Relaxed structures from a DFT study of a free-standing (101) film of 12 cation layers cut from polar orthorhombic (Pca21) ZrO2; polar axis c, with 1 × (F⁻ added on the positive face and O replaced by F on the negative face) per 37 Å² cell

They can include metastable forms, forms that only their symmetry keeps from distorting, and reference structures, such as a clean host or a free molecule. Many lattices were held, and may come from another functional. Learned potentials proposed many of the starting structures, and made any amorphous part.

A film (2 F, 47 O and 24 Zr atoms), relaxed in r2SCAN+rVV10:
73
Lattice="5.0622 0 0 0 7.3253 0 0 0 36.9" pbc="T T F"
O 1.842 5.992 7.021
F 4.502 1.03 7.457
O 2.076 2.314 7.781
Zr 1.3 0.381 8.01
Zr 1.249 4.326 7.955
O 4.396 3.941 8.186
O 0.524 6.131 9.154
Zr 3.663 2.312 9.37
O 2.781 0.205 9.508
O 2.261 4.065 9.681
O 0.404 1.446 9.793
Zr 3.814 5.62 9.948
O 4.614 3.972 10.805
Zr 1.37 0.332 11.322
O 2.782 2.047 11.339
O 2.333 5.666 11.572
O 4.636 6.703 11.594
Zr 1.371 3.702 11.669
O 0.455 1.982 12.471
Zr 3.707 5.738 13.248
O 2.312 0.191 13.257
Zr 3.724 1.809 13.414
O 2.744 3.702 13.378
O 0.407 4.705 13.361
O 4.652 0.087 14.266
Zr 1.351 3.818 15.049
O 4.685 2.757 15.146
O 2.728 5.599 15.106
O 2.334 1.818 15.215
Zr 1.353 7.258 15.263
O 0.376 5.499 16.042
Zr 3.712 1.924 16.858
O 2.338 3.705 16.933
O 0.377 0.849 16.981
Zr 3.715 5.351 17.099
O 2.734 7.241 17.051
O 4.702 3.591 17.848
Zr 1.359 0.028 18.695
O 2.734 1.811 18.758
O 4.7 6.263 18.809
Zr 1.354 3.451 18.924
O 2.336 5.339 18.888
O 0.369 1.689 19.673
Zr 3.714 5.454 20.524
O 0.359 4.347 20.63
O 2.343 7.242 20.585
Zr 3.715 1.55 20.746
O 2.736 3.44 20.731
O 4.714 7.113 21.497
Zr 1.357 3.546 22.359
O 2.724 5.375 22.419
O 4.722 2.41 22.462
O 2.336 1.531 22.554
Zr 1.341 6.992 22.595
O 0.351 5.207 23.3
Zr 3.701 1.672 24.183
O 2.37 3.478 24.194
O 0.366 0.502 24.342
Zr 3.721 5.079 24.371
O 2.782 6.995 24.433
O 4.705 3.284 25.09
O 2.633 1.686 26.083
Zr 1.419 7.135 26.062
O 2.279 5.091 26.152
O 4.813 5.809 26.202
Zr 1.211 3.221 26.366
O 0.316 1.268 27.024
Zr 3.565 5.158 27.696
O 4.939 3.655 27.891
O 2.802 7.073 27.873
Zr 3.716 1.771 28.042
O 2.476 3.422 28.11
F 4.083 1.351 29.879

A film (2 F, 47 O and 24 Zr atoms), relaxed in r2SCAN+rVV10:
73
Lattice="5.0622 0 0 0 7.3253 0 0 0 36.5" pbc="T T F"
O 1.833 5.997 7.013
F 4.491 1.033 7.458
O 2.067 2.318 7.776
Zr 1.241 4.331 7.949
Zr 1.292 0.384 8.005
O 4.387 3.943 8.176
O 0.516 6.133 9.147
Zr 3.656 2.316 9.363
O 2.773 0.208 9.502
O 2.254 4.069 9.673
O 0.397 1.449 9.788
Zr 3.806 5.623 9.941
O 4.607 3.973 10.794
Zr 1.362 0.335 11.315
O 2.775 2.051 11.332
O 2.325 5.669 11.565
O 4.628 6.705 11.587
Zr 1.363 3.706 11.661
O 0.448 1.986 12.464
O 2.305 0.194 13.25
Zr 3.699 5.741 13.242
Zr 3.717 1.813 13.406
O 2.736 3.706 13.371
O 0.399 4.708 13.353
O 4.645 0.091 14.257
Zr 1.344 3.823 15.041
O 4.677 2.761 15.138
O 2.72 5.604 15.099
O 2.326 1.822 15.208
Zr 1.345 7.262 15.255
O 0.368 5.502 16.033
Zr 3.705 1.929 16.849
O 2.331 3.711 16.925
O 0.368 0.851 16.971
O 2.726 7.246 17.044
Zr 3.708 5.356 17.092
O 4.697 3.596 17.839
Zr 1.351 0.031 18.686
O 2.726 1.821 18.749
O 4.695 6.265 18.801
Zr 1.345 3.458 18.917
O 2.331 5.342 18.883
O 0.36 1.693 19.656
Zr 3.707 5.46 20.522
O 0.357 4.355 20.629
O 2.34 7.25 20.572
Zr 3.708 1.551 20.727
O 2.735 3.446 20.731
O 4.714 7.115 21.483
O 4.738 2.392 22.437
Zr 1.361 3.562 22.359
O 2.723 5.399 22.417
O 2.335 1.533 22.549
Zr 1.332 6.992 22.591
O 0.346 5.207 23.308
Zr 3.726 1.675 24.134
O 2.406 3.51 24.165
O 0.346 0.459 24.332
Zr 3.721 5.09 24.408
O 2.788 7.006 24.46
O 4.745 3.255 25.045
O 2.613 1.776 26.038
Zr 1.402 7.09 26.07
O 2.337 5.099 26.204
O 4.876 5.704 26.274
Zr 1.183 3.364 26.378
O 0.279 1.223 26.992
Zr 3.603 1.716 27.793
O 2.721 7.171 27.803
O 4.897 3.527 27.877
Zr 3.653 5.144 27.893
O 2.461 3.379 28.169
F 4.458 5.934 29.487

A film (2 F, 47 O and 24 Zr atoms), relaxed in r2SCAN+rVV10:
73
Lattice="5.0622 0 0 0 7.3253 0 0 0 38.1" pbc="T T F"
F 1.408 4.198 7.008
Zr 1.343 4.084 8.925
O 2.258 2.05 9.043
O 2.658 5.852 9.028
O 4.603 3.383 9.285
Zr 1.53 0.171 9.369
O 0.244 5.933 9.703
Zr 3.698 2.282 10.7
O 2.264 3.954 10.847
O 0.342 1.118 10.855
Zr 3.716 5.558 10.907
O 2.746 0.187 10.963
O 4.646 3.934 11.853
Zr 1.324 0.32 12.637
O 2.735 2.082 12.643
O 2.312 5.642 12.749
O 4.689 6.557 12.664
Zr 1.362 3.743 12.832
O 0.378 1.987 13.59
Zr 3.712 5.738 14.378
O 2.337 0.189 14.484
O 0.377 4.673 14.549
Zr 3.702 1.842 14.636
O 2.731 3.734 14.595
O 4.709 0.078 15.37
Zr 1.354 3.847 16.247
O 2.742 5.623 16.299
O 2.334 1.831 16.425
O 4.698 2.752 16.351
Zr 1.355 7.261 16.469
O 0.377 5.515 17.238
Zr 3.712 1.946 18.068
O 2.338 3.726 18.135
O 0.364 0.849 18.177
Zr 3.71 5.372 18.293
O 2.732 7.259 18.261
O 4.703 3.611 19.046
Zr 1.354 0.047 19.899
O 2.727 1.834 19.963
O 4.7 6.276 20.012
Zr 1.351 3.473 20.128
O 2.334 5.358 20.092
O 0.36 1.709 20.871
Zr 3.711 5.475 21.726
O 0.355 4.365 21.835
O 2.34 7.263 21.79
O 2.733 3.461 21.936
Zr 3.711 1.57 21.952
O 4.713 7.133 22.7
Zr 1.354 3.568 23.564
O 2.721 5.397 23.624
O 4.72 2.429 23.668
O 2.333 1.552 23.76
Zr 1.339 7.013 23.801
O 0.348 5.227 24.506
Zr 3.698 1.694 25.389
O 2.367 3.499 25.4
O 0.363 0.523 25.549
Zr 3.718 5.1 25.577
O 2.779 7.017 25.639
O 4.702 3.305 26.297
O 2.63 1.708 27.29
Zr 1.416 7.158 27.269
O 2.276 5.114 27.359
O 4.81 5.831 27.408
Zr 1.207 3.244 27.574
O 0.314 1.29 28.233
Zr 3.563 5.181 28.902
O 4.937 3.678 29.1
O 2.8 7.095 29.082
Zr 3.712 1.793 29.251
O 2.474 3.445 29.316
F 4.071 1.381 31.092
